Relaxed structures from a DFT study of the gas-phase ligand exchange MoO2F2 + Al(CH3)2Cl → MoO2ClF + Al(CH3)2F

They can include metastable forms and fragments. Learned potentials proposed many of the starting structures.

The products' complex (1 Al, 2 C, 1 Cl, 2 F, 6 H, 1 Mo and 2 O atoms, singlet), relaxed in ωB97X-D3(BJ):
15
pbc="F F F"
Mo 1.476 1.829 -0.356
F 0.941 2.392 -2.011
F 0.784 -0.119 -1.304
O 1.884 3.267 0.333
O 0.241 1.247 0.696
Al -0.377 -0.471 -0.008
C 0.304 -1.834 1.197
H -0.238 -1.838 2.157
H 1.374 -1.684 1.42
H 0.201 -2.844 0.764
C -2.207 -0.202 -0.597
H -2.307 0.694 -1.232
H -2.895 -0.08 0.257
H -2.574 -1.06 -1.185
Cl 3.392 0.702 -0.131

The reactants' complex (1 Al, 2 C, 1 Cl, 2 F, 6 H, 1 Mo and 2 O atoms, singlet), relaxed in ωB97X-D3(BJ):
15
pbc="F F F"
Mo -0.999 -1.789 1.274
F -1.833 -1.809 2.906
F -2.443 -2.674 0.537
O -0.499 -0.118 1.234
O 0.323 -2.74 1.5
Al 0.241 0.503 -0.375
C 2.175 0.434 -0.247
H 2.648 0.476 -1.243
H 2.515 -0.495 0.24
H 2.574 1.281 0.337
C -0.878 1.897 -1.125
H -0.641 2.071 -2.189
H -0.734 2.858 -0.601
H -1.949 1.643 -1.064
Cl -0.499 -1.537 -1.184

An intermediate (1 Al, 2 C, 1 Cl, 2 F, 6 H, 1 Mo and 2 O atoms, singlet), relaxed in ωB97X-D3(BJ):
15
pbc="F F F"
Mo -1.87 0.165 -1.772
F -2.902 1.659 -1.431
F -0.907 0.943 -0.041
O -2.775 -1.146 -1.333
O -1.837 0.168 -3.43
Al 0.568 0.027 0.436
C 0.058 -1.394 1.648
H -0.094 -1.021 2.675
H -0.88 -1.881 1.332
H 0.832 -2.178 1.7
C 2.115 1.191 0.477
H 3.055 0.614 0.433
H 2.122 1.898 -0.369
H 2.146 1.786 1.405
Cl 0.367 -0.831 -1.73
